Relaxed structures from a DFT study of Mn on Rh's site at the 1/2⟨110⟩ edge dislocation in Rh (Fm-3m)

They can include metastable forms and reference structures, such as a clean host or a free molecule. Learned potentials proposed many of the starting structures, and made any amorphous part.

The defect in the dipole's cell (MnRh743, net moment 2.6 μB), relaxed in PBEsol with the first 504 atoms held:
744
Lattice="41.6992 0 0 0.0692 26.1953 2.3156 0 0 9.2623" pbc="T T T"
Rh 36.153 1.019 0.745
Rh 38.925 1.153 0.724
Rh 0.006 1.285 0.7
Rh 11.214 1.309 0.691
Rh 2.791 1.379 0.671
Rh 5.601 1.407 0.656
Rh 8.422 1.389 0.664
Rh 22.491 7.32 0.716
Rh 25.157 7.276 0.715
Rh 27.825 7.275 0.715
Rh 30.493 7.317 0.715
Rh 19.832 7.403 0.717
Rh 33.156 7.396 0.716
Rh 17.188 7.516 0.725
Rh 35.806 7.503 0.72
Rh 38.43 7.634 0.739
Rh 33.389 0.894 0.767
Rh 14.578 7.658 0.751
Rh 12.017 7.824 0.811
Rh 41.007 7.792 0.788
Rh 1.848 7.905 0.868
Rh 4.384 7.889 0.949
Rh 9.481 7.899 0.9
Rh 6.939 7.875 0.963
Rh 7.033 3.547 1.344
Rh 12.718 3.399 1.441
Rh 1.308 3.503 1.411
Rh 9.903 3.521 1.391
Rh 4.162 3.551 1.354
Rh 29.216 2.93 1.529
Rh 31.953 3.004 1.519
Rh 34.696 3.109 1.502
Rh 37.447 3.234 1.481
Rh 15.493 3.253 1.474
Rh 40.213 3.371 1.452
Rh 21.224 9.548 1.485
Rh 23.859 9.484 1.477
Rh 26.498 9.463 1.474
Rh 29.138 9.481 1.477
Rh 31.776 9.541 1.483
Rh 18.597 9.649 1.496
Rh 34.407 9.638 1.492
Rh 15.987 9.783 1.515
Rh 37.022 9.764 1.509
Rh 13.395 9.936 1.548
Rh 39.62 9.91 1.537
Rh 34.248 16.243 1.51
Rh 36.844 16.389 1.54
Rh 0.509 10.043 1.577
Rh 3.093 10.103 1.615
Rh 5.663 10.103 1.632
Rh 8.229 10.099 1.623
Rh 10.809 10.058 1.59
Rh 39.457 16.518 1.558
Rh 0.388 16.619 1.567
Rh 10.941 16.633 1.568
Rh 3.026 16.684 1.574
Rh 5.665 16.708 1.577
Rh 8.304 16.691 1.575
Rh 5.607 5.671 1.94
Rh 2.731 5.662 2.002
Rh 8.459 5.662 1.965
Rh 11.401 5.601 2.108
Rh 16.992 5.339 2.244
Rh 35.967 5.327 2.25
Rh 14.24 5.472 2.208
Rh 38.702 5.452 2.223
Rh 41.498 5.583 2.156
Rh 30.432 11.698 2.241
Rh 7.062 25.436 2.25
Rh 22.426 5.138 2.272
Rh 25.132 5.09 2.277
Rh 27.836 5.09 2.277
Rh 30.541 5.136 2.273
Rh 19.714 5.225 2.262
Rh 33.25 5.219 2.264
Rh 33.052 11.78 2.257
Rh 35.662 11.901 2.276
Rh 38.263 12.043 2.299
Rh 14.754 12.065 2.305
Rh 12.157 12.201 2.336
Rh 40.862 12.181 2.328
Rh 32.866 18.359 2.256
Rh 35.438 18.519 2.309
Rh 38.056 18.652 2.33
Rh 1.667 18.846 2.336
Rh 40.704 18.763 2.335
Rh 4.334 18.893 2.336
Rh 7.002 18.897 2.336
Rh 9.669 18.858 2.336
Rh 34.92 25 2.33
Rh 37.693 25.135 2.309
Rh 12.598 25.284 2.283
Rh 40.458 25.262 2.287
Rh 1.52 25.368 2.266
Rh 4.286 25.429 2.251
Rh 9.834 25.385 2.261
Rh 1.765 12.274 2.36
Rh 4.365 12.309 2.383
Rh 6.959 12.308 2.386
Rh 9.555 12.281 2.368
Rh 32.139 24.871 2.355
Rh 37.538 1.086 3.05
Rh 12.607 1.247 3.021
Rh 40.314 1.221 3.028
Rh 1.398 1.339 3
Rh 4.191 1.401 2.976
Rh 7.014 1.404 2.972
Rh 9.82 1.358 2.991
Rh 23.824 7.293 3.031
Rh 26.491 7.27 3.03
Rh 29.16 7.291 3.031
Rh 21.16 7.357 3.032
Rh 31.826 7.352 3.031
Rh 34.484 7.447 3.033
Rh 18.507 7.456 3.035
Rh 15.878 7.583 3.05
Rh 37.122 7.566 3.042
Rh 31.704 13.924 3.019
Rh 34.305 14.039 3.05
Rh 32.009 0.839 3.093
Rh 34.77 0.955 3.071
Rh 13.291 7.742 3.093
Rh 39.725 7.71 3.074
Rh 0.58 7.864 3.14
Rh 36.904 14.182 3.078
Rh 39.507 14.319 3.099
Rh 0.423 14.427 3.116
Rh 10.9 14.44 3.12
Rh 3.044 14.491 3.131
Rh 5.663 14.512 3.139
Rh 8.281 14.496 3.134
Rh 36.52 20.767 3.131
Rh 39.245 20.887 3.111
Rh 0.26 20.987 3.099
Rh 11.084 21.003 3.098
Rh 2.967 21.057 3.092
Rh 5.671 21.086 3.089
Rh 8.376 21.067 3.091
Rh 3.115 7.908 3.229
Rh 10.748 7.88 3.169
Rh 33.753 20.635 3.176
Rh 5.66 7.875 3.282
Rh 8.213 7.888 3.255
Rh 2.727 3.541 3.696
Rh 5.598 3.55 3.658
Rh 8.47 3.543 3.677
Rh 11.318 3.47 3.736
Rh 30.584 2.962 3.841
Rh 33.324 3.054 3.827
Rh 36.07 3.17 3.808
Rh 14.108 3.325 3.774
Rh 38.828 3.302 3.783
Rh 41.604 3.441 3.75
Rh 22.541 9.511 3.796
Rh 25.179 9.468 3.791
Rh 27.818 9.467 3.79
Rh 30.457 9.506 3.795
Rh 19.909 9.594 3.805
Rh 33.093 9.586 3.803
Rh 17.29 9.713 3.82
Rh 35.717 9.698 3.815
Rh 38.323 9.835 3.837
Rh 14.689 9.859 3.846
Rh 32.954 16.171 3.806
Rh 35.545 16.317 3.842
Rh 1.567 23.199 3.843
Rh 9.782 23.215 3.841
Rh 4.304 23.256 3.836
Rh 7.043 23.263 3.835
Rh 12.102 10.006 3.884
Rh 40.914 9.983 3.872
Rh 1.802 10.084 3.913
Rh 4.38 10.106 3.942
Rh 6.945 10.101 3.946
Rh 9.517 10.087 3.924
Rh 38.149 16.457 3.866
Rh 12.256 16.589 3.879
Rh 40.77 16.573 3.879
Rh 1.706 16.656 3.886
Rh 4.346 16.701 3.892
Rh 6.985 16.704 3.892
Rh 9.623 16.667 3.887
Rh 35.018 22.852 3.903
Rh 37.778 22.985 3.877
Rh 40.526 23.104 3.858
Rh 9.921 5.642 4.338
Rh 4.181 5.672 4.271
Rh 7.027 5.668 4.258
Rh 1.252 5.631 4.398
Rh 15.623 5.404 4.545
Rh 12.839 5.542 4.488
Rh 40.089 5.519 4.515
Rh 23.779 5.109 4.591
Rh 26.484 5.084 4.593
Rh 29.188 5.107 4.591
Rh 21.071 5.178 4.583
Rh 31.895 5.173 4.585
Rh 18.355 5.279 4.57
Rh 34.607 5.27 4.573
Rh 37.33 5.388 4.554
Rh 29.122 11.675 4.55
Rh 31.743 11.733 4.564
Rh 34.359 11.836 4.581
Rh 36.964 11.971 4.602
Rh 13.456 12.138 4.636
Rh 39.562 12.115 4.629
Rh 34.145 18.441 4.602
Rh 36.742 18.589 4.638
Rh 39.378 18.711 4.65
Rh 36.308 25.068 4.635
Rh 39.076 25.2 4.614
Rh 0.14 25.319 4.592
Rh 11.216 25.34 4.587
Rh 2.901 25.405 4.573
Rh 5.673 25.44 4.565
Rh 8.449 25.417 4.569
Rh 0.464 12.235 4.659
Rh 10.856 12.248 4.668
Rh 3.066 12.298 4.689
Rh 5.662 12.311 4.703
Rh 8.256 12.3 4.695
Rh 0.334 18.808 4.651
Rh 11.001 18.823 4.651
Rh 3 18.874 4.652
Rh 5.669 18.9 4.652
Rh 8.336 18.883 4.652
Rh 33.53 24.933 4.658
Rh 0.006 1.285 5.331
Rh 11.214 1.309 5.322
Rh 2.791 1.379 5.302
Rh 5.601 1.407 5.287
Rh 8.422 1.389 5.295
Rh 22.491 7.32 5.347
Rh 25.157 7.276 5.346
Rh 27.825 7.275 5.346
Rh 30.493 7.317 5.347
Rh 19.832 7.403 5.348
Rh 33.156 7.396 5.347
Rh 33.389 0.894 5.398
Rh 36.153 1.019 5.376
Rh 38.925 1.153 5.355
Rh 17.188 7.516 5.356
Rh 35.806 7.503 5.351
Rh 38.43 7.634 5.37
Rh 14.578 7.658 5.382
Rh 12.017 7.824 5.443
Rh 41.007 7.792 5.419
Rh 33.005 13.975 5.351
Rh 35.604 14.11 5.38
Rh 38.204 14.253 5.405
Rh 12.208 14.394 5.427
Rh 40.813 14.378 5.423
Rh 1.733 14.465 5.44
Rh 9.59 14.474 5.443
Rh 37.885 20.829 5.435
Rh 40.603 20.94 5.42
Rh 1.614 21.026 5.41
Rh 9.729 21.04 5.409
Rh 4.32 21.077 5.406
Rh 7.023 21.083 5.405
Rh 1.848 7.905 5.5
Rh 9.481 7.899 5.531
Rh 4.354 14.506 5.452
Rh 6.972 14.509 5.454
Rh 35.145 20.702 5.464
Rh 4.384 7.889 5.58
Rh 6.939 7.875 5.594
Rh 1.308 3.503 6.042
Rh 7.033 3.547 5.975
Rh 9.903 3.521 6.022
Rh 4.162 3.551 5.985
Rh 34.696 3.109 6.133
Rh 37.447 3.234 6.112
Rh 15.493 3.252 6.105
Rh 12.718 3.399 6.072
Rh 40.213 3.371 6.083
Rh 21.224 9.548 6.116
Rh 23.859 9.484 6.108
Rh 26.498 9.463 6.105
Rh 29.138 9.481 6.108
Rh 31.776 9.541 6.114
Rh 18.597 9.649 6.127
Rh 34.407 9.638 6.123
Rh 15.987 9.783 6.147
Rh 37.022 9.764 6.14
Rh 34.248 16.243 6.141
Rh 5.673 23.266 6.15
Rh 29.216 2.93 6.161
Rh 31.953 3.004 6.15
Rh 13.395 9.936 6.179
Rh 39.62 9.91 6.169
Rh 0.509 10.043 6.208
Rh 3.093 10.103 6.246
Rh 10.809 10.058 6.221
Rh 36.844 16.389 6.171
Rh 39.457 16.518 6.189
Rh 0.388 16.619 6.198
Rh 10.941 16.633 6.199
Rh 3.026 16.684 6.205
Rh 5.665 16.708 6.208
Rh 8.304 16.691 6.206
Rh 33.633 22.782 6.235
Rh 36.4 22.92 6.205
Rh 39.153 23.047 6.183
Rh 0.198 23.155 6.166
Rh 2.935 23.233 6.154
Rh 8.413 23.245 6.153
Rh 11.152 23.174 6.163
Rh 5.663 10.103 6.263
Rh 8.229 10.099 6.254
Rh 2.731 5.662 6.633
Rh 5.607 5.671 6.571
Rh 8.459 5.662 6.597
Rh 11.401 5.601 6.739
Rh 14.24 5.472 6.839
Rh 41.498 5.583 6.787
Rh 22.426 5.138 6.903
Rh 25.132 5.09 6.908
Rh 27.836 5.09 6.908
Rh 30.541 5.136 6.904
Rh 19.714 5.225 6.893
Rh 33.25 5.219 6.895
Rh 16.992 5.339 6.875
Rh 35.967 5.327 6.881
Rh 38.702 5.452 6.854
Rh 30.432 11.698 6.872
Rh 33.052 11.78 6.888
Rh 35.662 11.901 6.907
Rh 38.263 12.043 6.93
Rh 14.754 12.065 6.936
Rh 32.866 18.359 6.887
Rh 35.438 18.519 6.94
Rh 37.693 25.135 6.94
Rh 12.598 25.284 6.914
Rh 40.458 25.262 6.919
Rh 1.52 25.368 6.897
Rh 4.286 25.429 6.883
Rh 7.062 25.436 6.881
Rh 9.834 25.385 6.892
Rh 12.157 12.201 6.967
Rh 40.862 12.181 6.959
Rh 1.765 12.274 6.991
Rh 4.365 12.309 7.014
Rh 6.959 12.308 7.017
Rh 9.555 12.281 6.999
Rh 38.056 18.652 6.961
Rh 1.667 18.846 6.967
Rh 40.704 18.763 6.967
Rh 4.334 18.893 6.967
Rh 7.002 18.897 6.967
Rh 9.669 18.858 6.967
Rh 32.139 24.871 6.986
Rh 34.92 25 6.961
Rh 1.398 1.339 7.631
Rh 4.191 1.401 7.607
Rh 7.014 1.404 7.603
Rh 9.82 1.358 7.622
Rh 31.704 13.924 7.65
Rh 32.009 0.839 7.724
Rh 34.77 0.955 7.702
Rh 37.538 1.086 7.681
Rh 12.607 1.247 7.652
Rh 40.314 1.221 7.659
Rh 23.824 7.293 7.662
Rh 26.491 7.27 7.661
Rh 29.16 7.291 7.662
Rh 21.16 7.357 7.663
Rh 31.826 7.352 7.662
Rh 34.484 7.447 7.663
Rh 18.507 7.456 7.666
Rh 15.878 7.583 7.681
Rh 37.122 7.566 7.673
Rh 13.291 7.742 7.723
Rh 39.725 7.71 7.705
Rh 34.305 14.039 7.682
Rh 36.904 14.182 7.709
Rh 39.507 14.319 7.73
Rh 0.423 14.427 7.747
Rh 39.245 20.887 7.742
Rh 0.26 20.987 7.73
Rh 11.084 21.003 7.729
Rh 2.967 21.057 7.723
Rh 5.671 21.086 7.721
Rh 8.376 21.067 7.722
Rh 0.58 7.864 7.771
Rh 10.748 7.88 7.8
Rh 10.9 14.44 7.751
Rh 3.044 14.491 7.762
Rh 5.663 14.512 7.77
Rh 8.281 14.496 7.765
Rh 33.753 20.635 7.808
Rh 36.52 20.767 7.763
Rh 3.115 7.909 7.86
Rh 5.66 7.875 7.913
Rh 8.213 7.888 7.885
Rh 2.727 3.541 8.327
Rh 5.598 3.55 8.288
Rh 8.47 3.543 8.308
Rh 36.07 3.17 8.439
Rh 14.108 3.325 8.405
Rh 38.828 3.302 8.414
Rh 41.604 3.441 8.381
Rh 11.318 3.469 8.366
Rh 22.541 9.511 8.427
Rh 25.179 9.468 8.421
Rh 27.818 9.467 8.421
Rh 30.457 9.506 8.426
Rh 19.909 9.594 8.436
Rh 33.093 9.586 8.434
Rh 35.717 9.698 8.446
Rh 32.954 16.171 8.437
Rh 30.584 2.962 8.472
Rh 33.324 3.054 8.457
Rh 17.29 9.713 8.451
Rh 38.323 9.835 8.468
Rh 14.689 9.859 8.477
Rh 12.102 10.006 8.515
Rh 40.914 9.983 8.503
Rh 1.802 10.084 8.544
Rh 35.545 16.317 8.473
Rh 38.149 16.457 8.497
Rh 12.256 16.589 8.51
Rh 40.77 16.573 8.51
Rh 1.706 16.656 8.517
Rh 4.346 16.701 8.523
Rh 6.985 16.704 8.523
Rh 9.623 16.667 8.518
Rh 35.018 22.852 8.534
Rh 37.778 22.985 8.508
Rh 40.526 23.104 8.489
Rh 1.567 23.199 8.474
Rh 9.782 23.215 8.472
Rh 4.304 23.256 8.467
Rh 7.043 23.263 8.466
Rh 4.38 10.106 8.573
Rh 6.945 10.101 8.577
Rh 9.517 10.087 8.555
Rh 4.181 5.672 8.902
Rh 7.027 5.668 8.889
Rh 1.251 5.631 9.029
Rh 9.921 5.642 8.969
Rh 12.839 5.542 9.119
Rh 40.089 5.519 9.145
Rh 23.779 5.109 9.221
Rh 26.484 5.084 9.224
Rh 29.188 5.107 9.222
Rh 21.071 5.178 9.214
Rh 31.895 5.173 9.216
Rh 18.355 5.279 9.201
Rh 34.607 5.27 9.204
Rh 15.623 5.404 9.176
Rh 37.33 5.388 9.185
Rh 29.122 11.675 9.181
Rh 31.743 11.733 9.195
Rh 34.359 11.836 9.212
Rh 36.964 11.971 9.233
Rh 34.145 18.441 9.233
Rh 39.076 25.2 9.245
Rh 0.14 25.319 9.223
Rh 11.216 25.34 9.218
Rh 2.901 25.405 9.204
Rh 5.673 25.44 9.196
Rh 8.449 25.417 9.2
Rh 13.456 12.138 9.266
Rh 39.562 12.115 9.259
Rh 0.464 12.235 9.29
Rh 10.856 12.248 9.299
Rh 3.066 12.298 9.32
Rh 5.662 12.311 9.334
Rh 8.256 12.3 9.326
Rh 36.742 18.589 9.269
Rh 39.378 18.711 9.28
Rh 0.334 18.808 9.282
Rh 11.001 18.823 9.282
Rh 3 18.874 9.282
Rh 5.669 18.9 9.283
Rh 8.336 18.883 9.282
Rh 33.53 24.933 9.288
Rh 36.308 25.068 9.266
Rh 33.005 13.975 9.982
Rh 35.604 14.11 10.011
Rh 38.204 14.253 10.035
Rh 1.614 21.026 10.041
Rh 9.729 21.04 10.04
Rh 4.32 21.078 10.036
Rh 7.023 21.083 10.036
Rh 12.208 14.394 10.057
Rh 40.813 14.378 10.054
Rh 1.733 14.465 10.071
Rh 4.354 14.506 10.083
Rh 6.972 14.509 10.085
Rh 9.59 14.474 10.074
Rh 35.145 20.702 10.095
Rh 37.885 20.829 10.066
Rh 40.603 20.94 10.051
Rh 36.4 22.92 10.836
Rh 39.153 23.047 10.813
Rh 0.198 23.155 10.796
Rh 2.935 23.233 10.785
Rh 8.413 23.245 10.784
Rh 11.152 23.174 10.794
Rh 5.673 23.266 10.781
Rh 33.633 22.782 10.866
Rh 16.78 1.033 0.741
Rh 14 1.176 0.718
Rh 25.083 0.738 0.8
Rh 27.862 0.737 0.801
Rh 22.315 0.791 0.788
Rh 30.629 0.793 0.788
Rh 19.551 0.901 0.764
Rh 23.942 16.071 1.432
Rh 26.509 16.072 1.42
Rh 29.078 16.066 1.433
Rh 23.738 2.931 1.53
Rh 26.478 2.904 1.532
Rh 20.999 3.007 1.518
Rh 18.253 3.119 1.499
Rh 21.361 16.126 1.469
Rh 31.661 16.115 1.469
Rh 18.774 16.254 1.509
Rh 16.18 16.406 1.539
Rh 13.569 16.535 1.557
Rh 25.233 18.295 2.091
Rh 27.791 18.287 2.098
Rh 22.576 11.705 2.241
Rh 25.194 11.665 2.229
Rh 27.812 11.663 2.23
Rh 22.688 18.3 2.167
Rh 30.329 18.261 2.172
Rh 19.959 11.79 2.258
Rh 17.351 11.916 2.279
Rh 20.157 18.37 2.253
Rh 17.59 18.533 2.305
Rh 14.974 18.669 2.328
Rh 12.329 18.78 2.334
Rh 18.149 25.01 2.329
Rh 15.368 25.154 2.306
Rh 23.719 24.782 2.385
Rh 26.541 24.764 2.397
Rh 29.355 24.785 2.384
Rh 20.935 24.871 2.357
Rh 15.391 1.105 3.046
Rh 21.313 13.936 3.018
Rh 23.912 13.876 2.991
Rh 26.506 13.861 2.98
Rh 29.102 13.869 2.991
Rh 26.47 0.727 3.117
Rh 20.934 0.841 3.092
Rh 23.697 0.758 3.111
Rh 29.248 0.759 3.112
Rh 18.169 0.962 3.068
Rh 18.713 14.05 3.051
Rh 16.117 14.201 3.079
Rh 13.514 14.338 3.101
Rh 16.516 20.784 3.131
Rh 13.799 20.906 3.11
Rh 19.283 20.642 3.18
Mn 22.18 20.532 3.312
Rh 30.869 20.531 3.306
Rh 25.131 20.503 3.424
Rh 27.967 20.5 3.419
Rh 25.224 16.074 3.737
Rh 27.791 16.066 3.739
Rh 25.108 2.91 3.847
Rh 27.845 2.908 3.846
Rh 22.369 2.963 3.841
Rh 19.627 3.059 3.825
Rh 16.877 3.181 3.802
Rh 22.653 16.101 3.762
Rh 30.368 16.08 3.765
Rh 20.069 16.179 3.804
Rh 17.48 16.332 3.841
Rh 14.877 16.474 3.865
Rh 20.842 22.697 3.937
Rh 32.239 22.713 3.938
Rh 18.039 22.862 3.903
Rh 15.274 23.005 3.876
Rh 12.524 23.124 3.855
Rh 23.652 22.612 3.993
Rh 26.542 22.622 4.027
Rh 29.411 22.628 3.996
Rh 23.962 18.294 4.43
Rh 26.513 18.297 4.4
Rh 29.062 18.265 4.445
Rh 23.885 11.679 4.55
Rh 26.503 11.659 4.543
Rh 21.425 18.308 4.521
Rh 31.596 18.293 4.532
Rh 21.267 11.741 4.565
Rh 18.653 11.847 4.583
Rh 16.052 11.989 4.606
Rh 18.882 18.45 4.598
Rh 16.288 18.605 4.635
Rh 13.655 18.728 4.648
Rh 16.754 25.083 4.633
Rh 13.982 25.222 4.61
Rh 22.326 24.817 4.686
Rh 25.137 24.773 4.71
Rh 27.954 24.768 4.709
Rh 30.749 24.821 4.686
Rh 19.534 24.944 4.657
Rh 14 1.176 5.35
Rh 22.613 13.897 5.317
Rh 25.21 13.865 5.298
Rh 27.803 13.861 5.298
Rh 30.403 13.889 5.319
Rh 20.011 13.983 5.35
Rh 25.085 0.738 5.433
Rh 27.862 0.737 5.432
Rh 22.315 0.791 5.421
Rh 30.629 0.793 5.419
Rh 19.551 0.9 5.397
Rh 16.781 1.032 5.373
Rh 17.415 14.125 5.381
Rh 14.817 14.272 5.407
Rh 15.156 20.848 5.436
Rh 12.44 20.958 5.418
Rh 20.761 20.58 5.544
Rh 32.338 20.574 5.54
Rh 17.905 20.715 5.466
Rh 23.666 20.509 5.706
Rh 26.533 20.5 5.746
Rh 29.404 20.505 5.697
Rh 20.999 3.007 6.149
Rh 18.253 3.118 6.13
Rh 21.361 16.117 6.102
Rh 23.941 16.077 6.061
Rh 26.508 16.069 6.051
Rh 29.078 16.066 6.064
Rh 31.661 16.115 6.101
Rh 18.776 16.253 6.139
Rh 23.738 2.931 6.16
Rh 26.478 2.904 6.163
Rh 16.181 16.406 6.17
Rh 13.569 16.536 6.188
Rh 19.432 22.785 6.228
Rh 16.657 22.935 6.203
Rh 13.897 23.068 6.181
Rh 25.098 22.62 6.33
Rh 27.974 22.619 6.333
Rh 22.24 22.655 6.283
Rh 30.836 22.656 6.279
Rh 25.233 18.298 6.722
Rh 27.789 18.287 6.728
Rh 22.692 18.271 6.793
Rh 30.328 18.262 6.804
Rh 22.576 11.705 6.872
Rh 25.194 11.665 6.86
Rh 27.812 11.663 6.861
Rh 19.958 11.789 6.889
Rh 17.351 11.915 6.91
Rh 20.158 18.367 6.877
Rh 17.592 18.532 6.936
Rh 15.368 25.154 6.936
Rh 14.975 18.67 6.959
Rh 12.33 18.78 6.965
Rh 23.725 24.785 7.014
Rh 26.54 24.762 7.029
Rh 29.355 24.785 7.015
Rh 20.932 24.872 6.984
Rh 18.148 25.009 6.96
Rh 21.312 13.934 7.649
Rh 23.912 13.877 7.621
Rh 26.506 13.862 7.611
Rh 29.102 13.869 7.622
Rh 26.473 0.73 7.75
Rh 20.933 0.843 7.724
Rh 23.698 0.759 7.744
Rh 29.247 0.759 7.743
Rh 18.168 0.964 7.7
Rh 15.392 1.104 7.677
Rh 18.712 14.05 7.682
Rh 16.117 14.2 7.71
Rh 13.514 14.338 7.732
Rh 13.797 20.906 7.741
Rh 19.286 20.642 7.805
Rh 16.523 20.784 7.763
Rh 30.876 20.531 7.936
Rh 22.216 20.533 7.965
Rh 25.128 20.504 8.057
Rh 27.959 20.499 8.051
Rh 16.875 3.183 8.434
Rh 22.653 16.091 8.397
Rh 25.226 16.075 8.369
Rh 27.792 16.066 8.37
Rh 30.368 16.08 8.396
Rh 20.068 16.181 8.437
Rh 25.108 2.911 8.478
Rh 27.847 2.91 8.478
Rh 22.369 2.964 8.472
Rh 19.627 3.06 8.456
Rh 17.479 16.331 8.472
Rh 14.877 16.475 8.496
Rh 18.04 22.864 8.535
Rh 15.274 23.004 8.507
Rh 12.523 23.125 8.486
Rh 23.669 22.626 8.635
Rh 29.411 22.626 8.625
Rh 20.823 22.709 8.569
Rh 32.24 22.714 8.569
Rh 26.54 22.624 8.659
Rh 26.513 18.298 9.031
Rh 23.957 18.288 9.07
Rh 29.061 18.264 9.076
Rh 21.267 11.742 9.195
Rh 23.885 11.68 9.181
Rh 26.502 11.661 9.175
Rh 18.654 11.849 9.215
Rh 16.052 11.989 9.237
Rh 21.423 18.299 9.156
Rh 31.596 18.294 9.164
Rh 18.88 18.449 9.23
Rh 13.982 25.222 9.241
Rh 16.288 18.605 9.267
Rh 13.655 18.728 9.279
Rh 22.325 24.825 9.312
Rh 25.127 24.768 9.342
Rh 27.953 24.768 9.34
Rh 30.748 24.821 9.317
Rh 19.543 24.937 9.288
Rh 16.756 25.083 9.264
Rh 22.612 13.897 9.95
Rh 25.209 13.869 9.929
Rh 27.803 13.862 9.929
Rh 30.402 13.889 9.95
Rh 20.012 13.985 9.982
Rh 17.415 14.125 10.013
Rh 14.817 14.272 10.038
Rh 12.439 20.958 10.05
Rh 17.908 20.715 10.095
Rh 15.157 20.848 10.065
Rh 20.727 20.576 10.189
Rh 32.337 20.574 10.173
Rh 29.403 20.505 10.324
Rh 23.675 20.511 10.37
Rh 26.535 20.5 10.375
Rh 16.656 22.935 10.835
Rh 13.897 23.067 10.811
Rh 22.236 22.647 10.916
Rh 30.834 22.656 10.91
Rh 19.437 22.784 10.871
Rh 25.1 22.622 10.975
Rh 27.975 22.619 10.966
